Relaxed surfaces of Tb2SSe (I41/amd)

Miller indices refer to the conventional cell with roughly a = 5.7 Å, c = 11.3 Å. A slab's termination, or an adsorbate's site, needn't be the most stable one. Unless it was free, the lattice is the bulk crystal's, which may come from another functional.

A (001) slab (6 S, 6 Se and 12 Tb atoms), relaxed in r2SCAN:
24
Lattice="5.6554 0 0 0 5.6554 0 0 0 29.7014" pbc="T T F"
Se 2.828 0 7.492
S 0 2.828 7.684
Tb 0 0 7.971
Tb 2.828 2.828 8.021
Tb 0 2.828 10.526
Tb 2.828 0 10.59
S 2.828 2.828 10.625
Se 0 0 10.689
Tb 2.828 2.828 13.288
S 2.828 0 13.419
Tb 0 0 13.492
Se 0 2.828 13.488
Tb 2.828 0 16.21
Se 2.828 2.828 16.213
S 0 0 16.283
Tb 0 2.828 16.414
Se 2.828 0 19.012
Tb 0 0 19.112
S 0 2.828 19.076
Tb 2.828 2.828 19.175
Tb 2.828 0 21.73
Tb 0 2.828 21.681
S 2.828 2.828 22.018
Se 0 0 22.21

A (100) slab (8 S, 8 Se and 16 Tb atoms), relaxed in r2SCAN:
32
Lattice="5.6554 0 0 0 11.3122 0 0 0 23.8631" pbc="T T F"
Se 0 5.633 7.281
Se 2.828 8.508 7.281
S 0 0.021 7.592
S 2.828 2.807 7.592
Tb 2.828 0.052 7.89
Tb 0 2.776 7.89
Tb 2.828 5.599 7.88
Tb 0 8.541 7.88
Tb 0 5.752 10.241
Tb 2.828 8.388 10.241
Tb 2.828 2.924 10.411
Tb 0 11.216 10.411
S 2.828 5.664 10.587
S 0 8.476 10.587
Se 0 2.839 10.684
Se 2.828 11.301 10.684
Se 0 5.645 13.179
Se 2.828 8.495 13.179
S 0 0.008 13.276
S 2.828 2.82 13.276
Tb 2.828 5.56 13.452
Tb 0 8.58 13.452
Tb 2.828 0.096 13.622
Tb 0 2.732 13.622
Tb 2.828 2.885 15.983
Tb 0 5.708 15.973
Tb 2.828 8.432 15.973
Tb 0 11.255 15.983
S 2.828 5.677 16.271
S 0 8.463 16.271
Se 0 2.851 16.583
Se 2.828 11.289 16.583
